Relaxed structures from a DFT study of CO on Se's site in free-standing monolayer InSe

They can include metastable forms and reference structures, such as a clean host or a free molecule. Learned potentials proposed many of the starting structures, and made any amorphous part.

A slab (CIn72OSe71, charge +1, net moment 1 μB), relaxed in HSE06:
145
Lattice="24.2335 0 0 -12.1167 20.9868 0 0 0 21" pbc="T T F"
Se 4.073 2.312 7.818
Se 8.089 2.326 7.848
Se 12.114 2.329 7.85
Se 20.154 2.328 7.833
Se 2.02 5.841 7.843
Se -2.037 5.867 7.834
Se -6.057 12.829 7.85
Se -8.067 16.317 7.847
Se -10.063 19.802 7.818
Se -6.035 19.808 7.846
Se 10.087 19.814 7.843
Se 0 2.332 7.879
Se 16.141 2.332 7.853
Se 6.055 5.83 7.864
Se 10.089 5.832 7.855
Se 14.121 5.835 7.851
Se 18.156 5.841 7.855
Se -4.046 9.341 7.853
Se 0.002 9.327 7.865
Se 4.04 9.324 7.871
Se 8.072 9.33 7.865
Se 12.106 9.334 7.857
Se 16.144 9.338 7.851
Se -2.012 12.821 7.859
Se 2.026 12.821 7.865
Se 6.061 12.824 7.873
Se 10.092 12.829 7.865
Se 14.13 12.831 7.855
Se -4.025 16.314 7.851
Se 0.011 16.317 7.858
Se 4.046 16.32 7.865
Se 8.082 16.324 7.871
Se 12.115 16.326 7.864
Se -2.005 19.813 7.851
Se 2.027 19.817 7.858
Se 6.059 19.819 7.865
In 2.074 3.504 9.038
In 22.18 3.517 8.99
In 12.138 20.937 9.039
In 12.124 -0.001 9.109
In 16.15 0.001 9.113
In 6.08 3.494 9.098
In 10.103 3.501 9.106
In 14.119 3.506 9.105
In 18.137 3.513 9.101
In 0 7.001 9.101
In 4.046 6.999 9.122
In 8.079 7 9.116
In 12.104 7.004 9.11
In 16.127 7.012 9.106
In 20.162 7.021 9.101
In -2.023 10.498 9.113
In 2.025 10.497 9.122
In 6.06 10.494 9.127
In 10.091 10.497 9.119
In 14.123 10.5 9.11
In 18.16 10.504 9.105
In -4.034 13.986 9.11
In 0.007 13.989 9.116
In 4.041 13.99 9.124
In 8.078 13.989 9.127
In 12.113 13.988 9.116
In 16.156 13.985 9.106
In -10.083 17.472 9.098
In -6.043 17.474 9.103
In -2.008 17.482 9.109
In 2.025 17.485 9.116
In 6.058 17.483 9.122
In 10.098 17.482 9.122
In -8.05 20.971 9.085
In -4.018 20.981 9.103
In 8.073 20.985 9.1
In 2.216 3.494 11.835
In 21.771 3.753 11.762
In -12.017 20.82 11.836
In 20.201 0.011 11.898
In 6.109 3.494 11.901
In 10.106 3.501 11.906
In 14.106 3.509 11.905
In 18.077 3.521 11.907
In -0.006 6.984 11.899
In 4.035 6.982 11.926
In 8.077 7 11.917
In 12.101 7.005 11.911
In 16.116 7.019 11.906
In 20.125 7.07 11.907
In -2.018 10.495 11.912
In 2.021 10.489 11.921
In 6.056 10.489 11.928
In 10.09 10.498 11.92
In 14.12 10.503 11.911
In 18.15 10.515 11.905
In -4.031 13.983 11.91
In 0.008 13.987 11.916
In 4.042 13.99 11.924
In 8.08 13.995 11.928
In 12.112 13.99 11.917
In 16.157 13.982 11.906
In -10.069 17.448 11.901
In -6.035 17.467 11.902
In -2.004 17.48 11.909
In 2.027 17.484 11.916
In 6.063 17.49 11.921
In 10.107 17.5 11.926
In -8.022 20.955 11.886
In -4.008 20.977 11.902
In 0.011 20.984 11.909
In 4.038 20.985 11.912
C 0.346 2.132 12.606
Se 4.098 2.292 13.176
Se 8.099 2.32 13.166
Se 12.112 2.328 13.169
Se 16.118 2.332 13.175
Se 20.125 2.352 13.182
O -0.547 2.65 13.164
Se 1.99 5.762 13.157
Se 6.055 5.814 13.167
Se 10.091 5.827 13.168
Se 14.118 5.835 13.166
Se 18.143 5.848 13.161
Se -2.072 5.88 13.182
Se -0.003 9.3 13.163
Se 4.03 9.308 13.178
Se 8.075 9.325 13.179
Se 12.109 9.332 13.171
Se 16.142 9.341 13.166
Se -4.058 9.36 13.175
Se -6.058 12.832 13.169
Se -2.012 12.818 13.169
Se 2.022 12.816 13.177
Se 6.06 12.824 13.179
Se 10.098 12.83 13.179
Se 14.135 12.833 13.168
Se -8.057 16.312 13.166
Se -4.023 16.313 13.165
Se 0.011 16.317 13.17
Se 4.048 16.326 13.177
Se 8.091 16.341 13.179
Se 12.129 16.334 13.167
Se -10.034 19.791 13.176
Se -6.027 19.803 13.157
Se -2.002 19.812 13.165
Se 2.03 19.819 13.169
Se 6.08 19.838 13.162
Se 10.14 19.88 13.157

A slab (CIn72OSe71), relaxed in HSE06:
145
Lattice="24.2335 0 0 -12.1167 20.9868 0 0 0 21" pbc="T T F"
Se 4.056 2.316 7.816
Se 8.088 2.325 7.829
Se 12.116 2.327 7.827
Se 16.146 2.33 7.828
Se 20.183 2.336 7.847
Se -2.028 5.839 7.847
Se 2.016 5.818 7.836
Se 10.086 5.831 7.833
Se 14.122 5.834 7.826
Se 18.162 5.838 7.833
Se -4.041 9.336 7.828
Se 8.071 9.327 7.845
Se 12.105 9.333 7.833
Se 16.145 9.337 7.825
Se -6.053 12.827 7.825
Se -2.009 12.818 7.841
Se 2.028 12.818 7.848
Se 10.093 12.83 7.843
Se 14.13 12.832 7.83
Se -8.065 16.316 7.826
Se -4.022 16.314 7.833
Se 0.015 16.316 7.842
Se 4.05 16.321 7.848
Se 12.116 16.333 7.847
Se -10.074 19.812 7.814
Se -6.04 19.811 7.836
Se -2.004 19.812 7.834
Se 2.031 19.816 7.841
Se 10.109 19.831 7.837
Se 0.029 2.313 7.946
Se 6.048 5.825 7.851
Se 0.003 9.316 7.856
Se 4.039 9.318 7.856
Se 6.062 12.823 7.853
Se 8.086 16.327 7.854
Se 6.072 19.825 7.856
In 16.161 0.003 9.094
In 20.216 0 9.1
In -2.018 3.498 9.062
In 6.061 3.48 9.083
In 10.099 3.497 9.083
In 14.126 3.502 9.078
In 18.153 3.506 9.083
In 0.011 6.98 9.101
In 4.023 6.982 9.107
In 8.068 6.993 9.096
In 12.103 7.001 9.084
In 16.136 7.007 9.078
In 20.177 7.01 9.084
In -2.019 10.489 9.094
In 2.024 10.489 9.106
In 6.056 10.491 9.107
In 10.089 10.498 9.095
In 14.125 10.502 9.083
In 18.167 10.499 9.077
In -8.076 13.988 9.08
In -4.032 13.985 9.087
In 0.009 13.985 9.098
In 4.044 13.989 9.105
In 8.08 13.995 9.106
In 12.114 13.999 9.093
In -10.079 17.493 9.08
In -6.046 17.478 9.084
In -2.007 17.482 9.091
In 2.03 17.485 9.098
In 6.066 17.489 9.106
In 10.102 17.509 9.105
In -8.067 20.98 9.081
In -4.023 20.981 9.085
In 0.009 20.985 9.088
In 2.095 3.512 9.159
In 12.146 20.912 9.161
In 21.86 3.707 11.842
In 16.158 0.002 11.893
In 20.217 0.015 11.902
In 6.083 3.479 11.882
In 10.101 3.498 11.881
In 14.106 3.506 11.877
In 18.08 3.517 11.883
In -0.001 6.976 11.902
In 4.009 6.962 11.909
In 8.065 6.994 11.894
In 12.097 7.004 11.883
In 16.119 7.017 11.876
In 20.133 7.068 11.885
In -2.02 10.493 11.893
In 2.023 10.485 11.904
In 6.052 10.487 11.906
In 10.087 10.499 11.895
In 14.119 10.505 11.882
In 18.154 10.514 11.875
In -8.074 13.983 11.877
In -4.03 13.983 11.886
In 0.01 13.985 11.897
In 4.044 13.99 11.904
In 8.081 14.001 11.904
In 12.112 14 11.891
In -10.065 17.467 11.879
In -6.036 17.466 11.883
In -2.003 17.48 11.89
In 2.031 17.484 11.897
In 6.07 17.492 11.904
In 10.113 17.531 11.907
In -8.028 20.957 11.886
In -4.009 20.979 11.884
In 0.012 20.984 11.888
In 2.083 3.419 11.968
In -12.002 20.954 11.973
C 0.295 2.15 12.581
O -0.717 2.713 12.974
Se 8.105 2.321 13.142
Se 12.111 2.33 13.142
Se 6.052 5.812 13.141
Se 10.089 5.827 13.14
Se 14.115 5.836 13.135
Se 18.135 5.853 13.132
Se -0.005 9.315 13.145
Se 12.109 9.332 13.142
Se 16.14 9.342 13.134
Se -6.058 12.829 13.141
Se -2.012 12.821 13.147
Se 14.135 12.832 13.138
Se -8.052 16.299 13.14
Se -4.018 16.309 13.143
Se 0.013 16.317 13.149
Se 12.131 16.334 13.139
Se -6.012 19.794 13.138
Se -1.997 19.811 13.144
Se 2.029 19.819 13.147
Se 6.07 19.835 13.144
Se 4.128 2.28 13.181
Se 16.106 2.335 13.152
Se 20.082 2.353 13.177
Se 1.994 5.795 13.176
Se -2.089 5.921 13.18
Se 4.035 9.308 13.154
Se 8.075 9.323 13.153
Se -4.066 9.369 13.152
Se 2.025 12.819 13.156
Se 6.063 12.824 13.156
Se 10.1 12.829 13.152
Se 4.049 16.324 13.156
Se 8.094 16.337 13.153
Se -9.997 19.754 13.186
Se 10.119 19.86 13.175

A slab (CIn72OSe71, charge -1, net moment 1 μB), relaxed in r2SCAN+rVV10:
145
Lattice="24.0428 0 0 -12.0214 20.8217 0 0 0 21" pbc="T T F"
Se 0.019 2.324 7.257
Se 4.013 2.32 7.31
Se 8.019 2.317 7.322
Se 12.026 2.313 7.322
Se 16.034 2.311 7.328
Se 20.036 2.293 7.297
Se -1.991 5.782 7.301
Se 2.013 5.785 7.31
Se 6.019 5.788 7.318
Se 10.028 5.788 7.322
Se 14.036 5.784 7.325
Se 18.045 5.775 7.327
Se -4.005 9.24 7.334
Se 0.002 9.244 7.325
Se 4.013 9.255 7.322
Se 8.023 9.26 7.321
Se 12.031 9.259 7.326
Se 16.036 9.252 7.332
Se -6.014 12.721 7.336
Se -2.008 12.718 7.325
Se 2 12.718 7.325
Se 6.013 12.728 7.322
Se 10.024 12.732 7.324
Se 14.028 12.731 7.331
Se -8.024 16.202 7.333
Se -4.014 16.193 7.325
Se -0.007 16.19 7.326
Se 4 16.189 7.322
Se 8.015 16.2 7.327
Se 12.021 16.209 7.326
Se -10.012 19.676 7.298
Se -6.017 19.671 7.325
Se -2.01 19.665 7.325
Se 1.996 19.661 7.323
Se 6.003 19.66 7.325
Se 10 19.675 7.294
In -0.006 0.028 8.605
In 3.989 0.015 8.602
In 8.003 0.004 8.599
In 12.016 -0.001 8.597
In 20.04 0.002 8.607
In -1.981 3.45 8.608
In 1.987 3.46 8.611
In 6 3.469 8.595
In 10.02 3.471 8.595
In 14.034 3.467 8.599
In 18.066 3.452 8.597
In -3.976 6.912 8.606
In 0.005 6.916 8.603
In 4.002 6.931 8.595
In 8.017 6.942 8.593
In 12.032 6.942 8.598
In 16.049 6.932 8.601
In -5.999 10.404 8.61
In -1.998 10.398 8.601
In 2.002 10.398 8.599
In 6.012 10.412 8.595
In 10.025 10.419 8.597
In 14.035 10.416 8.603
In -8.014 13.894 8.609
In -4.008 13.88 8.602
In -0.004 13.873 8.599
In 4.004 13.876 8.597
In 8.017 13.89 8.598
In 12.024 13.902 8.6
In 1.999 17.348 8.598
In -10.026 17.392 8.605
In -6.019 17.361 8.6
In -2.012 17.351 8.598
In 6.007 17.352 8.597
In 10.019 17.389 8.595
In 4.006 20.817 8.598
In 3.957 0.031 11.391
In 7.99 0.006 11.384
In 12.009 -0.001 11.382
In -0.142 0.318 11.413
In -1.797 3.185 11.416
In 1.931 3.427 11.419
In 18.084 3.447 11.382
In 5.998 3.473 11.378
In 10.021 3.471 11.379
In 14.038 3.466 11.382
In -3.939 6.856 11.392
In 0.002 6.88 11.392
In 4.003 6.928 11.378
In 8.021 6.944 11.377
In 12.036 6.942 11.382
In 16.056 6.929 11.385
In -5.99 10.392 11.394
In -1.999 10.388 11.385
In 1.997 10.386 11.384
In 6.013 10.413 11.379
In 10.027 10.422 11.381
In 14.038 10.418 11.387
In -8.02 13.908 11.393
In -4.01 13.879 11.386
In -0.007 13.869 11.383
In 4 13.87 11.381
In 8.017 13.894 11.381
In 12.026 13.91 11.384
In 1.995 17.346 11.382
In 6.002 17.345 11.381
In -6.028 17.366 11.384
In -2.017 17.35 11.383
In 10.024 17.407 11.381
In -10.056 17.452 11.39
In 3.998 20.817 11.382
In 7.999 20.812 11.401
C 0.223 2.44 12.535
Se 16.039 2.31 12.648
Se -1.961 5.643 12.622
Se -3.99 9.208 12.649
Se -8.045 16.232 12.648
Se 8.017 16.205 12.647
Se -10.118 19.772 12.621
Se 4.025 2.331 12.67
Se 8.02 2.321 12.651
Se 12.026 2.314 12.654
Se 20.043 2.287 12.68
Se 2.029 5.789 12.67
Se 6.025 5.792 12.651
Se 10.029 5.788 12.651
Se 14.038 5.783 12.654
Se 18.051 5.765 12.655
Se -0.002 9.223 12.651
Se 16.036 9.247 12.66
Se 4.017 9.254 12.651
Se 8.024 9.261 12.651
Se 12.029 9.258 12.655
Se -6.015 12.722 12.656
Se -2.009 12.711 12.657
Se 1.997 12.71 12.653
Se 6.014 12.728 12.653
Se 10.024 12.735 12.654
Se 14.023 12.733 12.66
Se -4.021 16.196 12.656
Se -0.011 16.188 12.654
Se 3.995 16.183 12.655
Se 12.015 16.22 12.654
Se 5.981 19.647 12.661
Se -6.038 19.677 12.651
Se -2.019 19.666 12.653
Se 1.987 19.659 12.656
Se 10 19.684 12.679
O 0.154 2.394 13.743

A slab (CIn72OSe71, charge -1, net moment 1 μB), relaxed in HSE06:
145
Lattice="24.2335 0 0 -12.1167 20.9868 0 0 0 21" pbc="T T F"
Se 0.025 2.346 7.259
Se 4.044 2.337 7.316
Se 8.081 2.334 7.324
Se 12.121 2.331 7.323
Se 16.162 2.329 7.33
Se 20.198 2.313 7.307
Se -2.007 5.821 7.318
Se 2.027 5.83 7.316
Se 6.065 5.833 7.321
Se 10.106 5.832 7.323
Se 14.146 5.829 7.327
Se 18.188 5.821 7.331
Se -4.037 9.313 7.337
Se 0.001 9.317 7.329
Se 4.043 9.329 7.324
Se 8.085 9.333 7.322
Se 12.125 9.332 7.327
Se 16.162 9.325 7.334
Se -6.063 12.822 7.338
Se -2.025 12.818 7.329
Se 2.015 12.819 7.327
Se 6.06 12.829 7.323
Se 10.102 12.833 7.327
Se 14.138 12.831 7.334
Se -8.088 16.331 7.337
Se -4.047 16.321 7.328
Se -0.008 16.318 7.328
Se 4.031 16.318 7.325
Se 8.078 16.329 7.33
Se 12.115 16.338 7.33
Se -10.096 19.835 7.316
Se -6.066 19.826 7.329
Se -2.027 19.819 7.327
Se 2.011 19.816 7.325
Se 6.05 19.816 7.328
Se 10.081 19.832 7.305
In -0.009 0.039 8.596
In 4.023 0.016 8.589
In 8.066 0.003 8.58
In 12.111 -0.002 8.577
In 20.197 0.001 8.591
In -1.989 3.469 8.6
In 2.006 3.489 8.603
In 6.048 3.496 8.576
In 10.099 3.497 8.575
In 14.145 3.494 8.578
In 18.207 3.48 8.58
In -4.011 6.968 8.591
In 0.006 6.973 8.589
In 4.032 6.987 8.576
In 8.08 6.996 8.573
In 12.126 6.996 8.577
In 16.174 6.986 8.582
In -6.048 10.486 8.59
In -2.016 10.481 8.583
In 2.016 10.481 8.58
In 6.059 10.495 8.575
In 10.102 10.501 8.577
In 14.145 10.498 8.583
In -8.078 14.004 8.59
In -4.04 13.99 8.584
In -0.005 13.984 8.58
In 4.035 13.986 8.577
In 8.079 14 8.578
In 12.118 14.012 8.581
In -10.106 17.527 8.59
In -6.067 17.498 8.583
In -2.028 17.488 8.58
In 2.014 17.485 8.578
In 6.054 17.49 8.579
In 10.098 17.525 8.578
In 4.037 20.982 8.579
In 3.992 0.028 11.391
In 8.055 0.004 11.379
In -0.134 0.314 11.425
In -1.817 3.224 11.428
In 1.943 3.451 11.428
In 6.046 3.497 11.373
In 10.1 3.497 11.373
In 14.147 3.492 11.376
In 18.22 3.474 11.379
In -3.977 6.92 11.39
In 0.001 6.939 11.392
In 4.033 6.984 11.373
In 8.082 6.998 11.371
In 12.128 6.996 11.375
In 16.18 6.984 11.38
In -6.04 10.476 11.388
In -2.016 10.471 11.382
In 2.012 10.471 11.379
In 6.059 10.496 11.373
In 10.104 10.503 11.375
In 14.147 10.5 11.381
In -8.083 14.015 11.388
In -4.042 13.989 11.382
In -0.008 13.98 11.379
In 4.031 13.981 11.376
In 8.078 14.003 11.376
In 12.119 14.019 11.38
In -6.075 17.503 11.382
In -2.033 17.487 11.379
In 2.01 17.483 11.377
In 6.049 17.483 11.377
In 10.1 17.54 11.378
In -10.132 17.581 11.389
In -0.012 20.984 11.376
In 4.029 20.981 11.377
In 8.063 20.978 11.399
C 0.217 2.47 12.539
Se 4.061 2.347 12.645
Se 8.084 2.338 12.625
Se 12.119 2.331 12.627
Se 16.161 2.327 12.622
Se -1.983 5.706 12.6
Se 2.045 5.839 12.644
Se 6.07 5.836 12.622
Se 10.106 5.833 12.624
Se 14.146 5.828 12.627
Se 18.19 5.812 12.63
Se -4.026 9.288 12.626
Se -0.002 9.302 12.627
Se 4.048 9.329 12.625
Se 8.085 9.333 12.623
Se 12.123 9.331 12.627
Se 16.161 9.321 12.633
Se -6.063 12.823 12.631
Se -2.025 12.814 12.631
Se 2.012 12.813 12.627
Se 6.059 12.828 12.626
Se 10.101 12.834 12.626
Se 14.133 12.833 12.632
Se -4.051 16.323 12.631
Se -0.011 16.316 12.628
Se 4.026 16.311 12.629
Se 8.077 16.33 12.622
Se 12.109 16.346 12.629
Se -8.105 16.354 12.625
Se -6.081 19.831 12.627
Se -2.034 19.82 12.627
Se 2.003 19.815 12.629
Se 6.028 19.803 12.636
Se -10.186 19.915 12.599
Se 20.194 2.304 12.655
Se 10.075 19.835 12.653
O 0.153 2.423 13.741

A slab (CIn72OSe71, charge -2), relaxed in r2SCAN+rVV10:
145
Lattice="24.0428 0 0 -12.0214 20.8217 0 0 0 21" pbc="T T F"
Se 8.001 2.323 7.045
Se 12.017 2.321 7.039
Se 16.028 2.317 7.034
Se 20.023 2.277 6.954
Se -1.976 5.819 6.95
Se 10.015 5.789 7.041
Se 14.031 5.786 7.03
Se 18.052 5.776 7.026
Se -4.008 9.26 7.034
Se 8.014 9.259 7.038
Se 12.024 9.258 7.035
Se 16.033 9.255 7.031
Se -6.017 12.733 7.04
Se -2.01 12.74 7.036
Se 2 12.732 7.046
Se 6.008 12.732 7.041
Se 10.018 12.731 7.041
Se 14.022 12.733 7.044
Se -4.025 16.212 7.048
Se -0.01 16.205 7.045
Se 4.004 16.201 7.049
Se -2.023 19.677 7.048
Se 1.991 19.67 7.037
Se 0.003 2.322 7.126
Se 3.969 2.332 7.1
Se 1.992 5.758 7.078
Se 5.997 5.791 7.051
Se 0.004 9.259 7.051
Se 4.003 9.251 7.056
Se -8.028 16.211 7.05
Se 8.02 16.21 7.06
Se 12.013 16.211 7.055
Se -10.057 19.701 7.113
Se -6.041 19.686 7.066
Se 6.014 19.665 7.053
Se 10.048 19.702 7.102
In 7.985 0.015 8.329
In 12.011 0.007 8.312
In 16.032 0.005 8.308
In 20.051 0.036 8.337
In 18.095 3.439 8.288
In 5.977 3.468 8.335
In 10.005 3.47 8.315
In 14.036 3.469 8.308
In -3.945 6.909 8.287
In -0.017 6.914 8.329
In 3.969 6.919 8.336
In 7.998 6.938 8.315
In 12.028 6.939 8.306
In 16.059 6.928 8.297
In -6.001 10.41 8.309
In -2.003 10.412 8.307
In 1.997 10.409 8.326
In 6.004 10.413 8.314
In 10.018 10.416 8.309
In 14.034 10.413 8.307
In -8.017 13.901 8.317
In -4.015 13.893 8.313
In -0.007 13.886 8.316
In 4.004 13.887 8.319
In 8.014 13.895 8.316
In 12.019 13.905 8.319
In -10.032 17.391 8.343
In -6.034 17.377 8.331
In -2.018 17.364 8.318
In 1.999 17.361 8.316
In 6.013 17.366 8.329
In 10.023 17.401 8.344
In 3.969 0.028 8.38
In 21.972 3.515 8.395
In -0.008 0.072 8.54
In 1.958 3.465 8.52
In 7.976 0.018 11.115
In 12.007 0.009 11.097
In 16.023 0.01 11.092
In 20.04 0.026 11.137
In 18.153 3.435 11.077
In 5.966 3.469 11.115
In 10.013 3.468 11.098
In 14.056 3.467 11.091
In -3.912 6.857 11.076
In -0.013 6.923 11.129
In 3.984 6.93 11.12
In 8.005 6.939 11.098
In 12.036 6.936 11.089
In 16.07 6.921 11.08
In -5.988 10.391 11.092
In -2.011 10.414 11.09
In 1.998 10.408 11.11
In 6.008 10.418 11.097
In 10.022 10.412 11.092
In 14.04 10.407 11.09
In -8.011 13.893 11.101
In -4.017 13.894 11.098
In -0.01 13.886 11.1
In 4.002 13.887 11.104
In 8.008 13.884 11.098
In 12.022 13.897 11.102
In -10.038 17.398 11.122
In -6.041 17.382 11.117
In -2.021 17.365 11.103
In 1.996 17.363 11.101
In 6.012 17.362 11.114
In 10.015 17.375 11.127
In 3.922 0.053 11.168
In -1.529 3.198 11.173
In 23.833 0.333 11.39
In 1.624 3.483 11.369
Se 16.066 2.326 12.345
Se 18.068 5.768 12.335
Se -3.995 9.219 12.344
Se 8.02 2.331 12.381
Se 12.035 2.324 12.364
Se 20.132 2.334 12.363
Se 3.989 2.375 12.385
Se -1.966 5.693 12.359
Se 6.019 5.8 12.384
Se 10.028 5.792 12.363
Se 14.045 5.788 12.358
Se 16.039 9.241 12.358
Se -0.016 9.281 12.372
Se 4.019 9.28 12.376
Se 8.021 9.262 12.367
Se 12.03 9.253 12.362
Se -6.009 12.713 12.366
Se -2.016 12.737 12.37
Se 1.995 12.737 12.375
Se 6.006 12.728 12.376
Se 10.017 12.721 12.368
Se 14.027 12.717 12.366
Se -8.022 16.188 12.384
Se -4.021 16.206 12.374
Se -0.012 16.205 12.37
Se 3.993 16.199 12.376
Se 7.996 16.173 12.382
Se 12.015 16.184 12.392
Se -10.077 19.661 12.389
Se -6.036 19.684 12.391
Se -2.018 19.678 12.372
Se 1.987 19.675 12.37
Se 5.975 19.669 12.379
Se 2.009 5.912 12.477
Se 9.902 19.594 12.483
C 0.712 1.914 12.895
O 0.544 2.03 14.05

A slab (CIn72OSe71, charge -2), relaxed in r2SCAN+rVV10:
145
Lattice="24.0428 0 0 -12.0214 20.8217 0 0 0 21" pbc="T T F"
Se 20.022 2.277 6.948
Se -1.98 5.812 6.948
Se 7.994 2.321 7.036
Se 12.011 2.319 7.027
Se 16.025 2.315 7.024
Se 5.991 5.787 7.039
Se 10.009 5.786 7.03
Se 14.026 5.783 7.019
Se 18.048 5.773 7.018
Se 3.996 9.247 7.044
Se -4.012 9.254 7.024
Se -0.002 9.254 7.04
Se 8.008 9.255 7.026
Se 12.019 9.254 7.021
Se 16.028 9.251 7.019
Se -6.022 12.728 7.027
Se -2.016 12.736 7.023
Se 1.994 12.728 7.034
Se 6.001 12.728 7.025
Se 10.013 12.727 7.025
Se 14.017 12.729 7.03
Se -8.032 16.206 7.035
Se -4.03 16.209 7.036
Se -0.016 16.203 7.032
Se 3.998 16.199 7.034
Se 8.014 16.205 7.044
Se 12.008 16.208 7.039
Se -2.029 19.676 7.036
Se 1.986 19.668 7.023
Se 6.008 19.664 7.04
Se 0.001 2.311 7.11
Se 3.959 2.332 7.092
Se 1.985 5.75 7.073
Se -10.059 19.694 7.091
Se -6.045 19.683 7.05
Se 10.037 19.695 7.072
In 7.978 0.012 8.317
In 12.006 0.004 8.3
In 16.026 0.002 8.296
In 20.05 0.03 8.322
In 18.09 3.436 8.28
In 5.969 3.466 8.326
In 9.998 3.466 8.304
In 14.03 3.466 8.297
In -3.95 6.905 8.279
In -0.02 6.911 8.322
In 3.964 6.915 8.325
In 7.991 6.935 8.303
In 12.022 6.936 8.294
In 16.053 6.925 8.286
In -6.006 10.406 8.297
In -2.008 10.409 8.296
In 1.991 10.406 8.314
In 5.998 10.41 8.3
In 10.012 10.413 8.295
In 14.028 10.41 8.293
In -8.022 13.898 8.303
In -4.02 13.89 8.3
In -0.013 13.884 8.302
In 3.998 13.885 8.305
In 8.008 13.89 8.3
In 12.013 13.902 8.303
In -10.036 17.388 8.326
In -6.04 17.375 8.317
In -2.024 17.362 8.305
In 1.993 17.359 8.302
In 6.007 17.363 8.314
In 10.017 17.4 8.324
In 3.963 0.024 8.363
In 21.979 3.504 8.382
In -0.017 0.054 8.517
In 1.947 3.455 8.52
In 7.969 0.015 11.103
In 12.002 0.006 11.085
In 16.018 0.007 11.079
In 20.04 0.021 11.122
In 3.917 0.051 11.15
In 18.15 3.432 11.069
In 5.955 3.467 11.106
In 10.006 3.466 11.087
In 14.051 3.464 11.08
In -3.916 6.855 11.068
In -0.017 6.924 11.122
In 3.982 6.931 11.108
In 7.999 6.936 11.086
In 12.031 6.933 11.077
In 16.064 6.918 11.069
In -5.993 10.389 11.08
In -2.016 10.414 11.079
In 1.993 10.407 11.098
In 6.003 10.418 11.083
In 10.017 10.41 11.078
In 14.035 10.404 11.077
In -8.017 13.891 11.087
In -4.024 13.893 11.084
In -0.016 13.885 11.087
In 3.997 13.886 11.089
In 8.003 13.882 11.083
In 12.016 13.894 11.086
In -10.045 17.399 11.105
In -6.048 17.381 11.103
In -2.027 17.363 11.089
In 1.991 17.361 11.087
In 6.008 17.361 11.098
In 10.012 17.376 11.108
In -1.533 3.197 11.16
In 23.826 0.335 11.368
In 1.604 3.487 11.371
Se 16.062 2.323 12.334
Se 14.04 5.785 12.347
Se 18.063 5.765 12.326
Se -4 9.218 12.334
Se 16.034 9.239 12.346
Se 12.025 9.251 12.349
Se 8.012 2.329 12.369
Se 12.029 2.322 12.353
Se 20.134 2.329 12.351
Se 3.974 2.371 12.37
Se -1.969 5.689 12.351
Se 6.014 5.798 12.375
Se 10.023 5.789 12.352
Se -0.022 9.283 12.363
Se 4.015 9.281 12.364
Se 8.015 9.26 12.354
Se -6.015 12.711 12.353
Se -2.023 12.737 12.358
Se 1.99 12.737 12.362
Se 6.001 12.728 12.362
Se 10.012 12.718 12.353
Se 14.021 12.715 12.351
Se -8.03 16.187 12.369
Se -4.029 16.205 12.359
Se -0.018 16.203 12.357
Se 3.988 16.198 12.362
Se 7.994 16.172 12.364
Se 12.01 16.182 12.374
Se -10.087 19.663 12.369
Se -6.044 19.683 12.379
Se -2.025 19.676 12.36
Se 1.982 19.673 12.358
Se 5.973 19.667 12.363
Se 2.008 5.92 12.47
Se 9.902 19.591 12.469
C 0.71 1.901 12.898
O 0.532 2.001 14.052
